Relaxed structures from a DFT study of gaseous WO2(OMe); name: methoxodioxotungsten

They can include metastable forms and fragments. An ion may have rearranged or come apart. Learned potentials proposed many of the starting structures.

The neutral form of WO2(OMe) (1 C, 3 H, 3 O and 1 W atoms, doublet), relaxed in ωB97X-D3(BJ):
8
pbc="F F F"
W -1.586 -0.464 -0.574
O -2.294 0.088 -2.026
O -2.596 -0.217 0.779
C 1.341 0.141 0.405
O 0.258 -0.3 -0.392
H 1.769 1.042 -0.041
H 1.009 0.355 1.423
H 2.098 -0.645 0.426

The cation of WO2(OMe) (1 C, 3 H, 3 O and 1 W atoms, charge +1, singlet), relaxed in ωB97X-D3(BJ):
8
pbc="F F F"
W -1.601 -0.708 -0.6
O -1.9 0.475 -1.75
O -2.487 -0.235 0.742
C 1.268 0.146 0.356
O 0.131 -0.59 -0.157
H 1.437 0.999 -0.299
H 1.037 0.453 1.375
H 2.114 -0.54 0.334

The anion of WO2(OMe) (1 C, 3 H, 3 O and 1 W atoms, charge -1, singlet), relaxed in ωB97X-D3(BJ):
8
pbc="F F F"
W -1.327 -0.21 -0.972
O -1.829 -0.405 -2.622
O -2.589 -0.211 0.219
C 1.165 0.171 0.719
O 0.523 -0.004 -0.512
H 1.727 1.114 0.717
H 0.458 0.197 1.558
H 1.872 -0.651 0.893
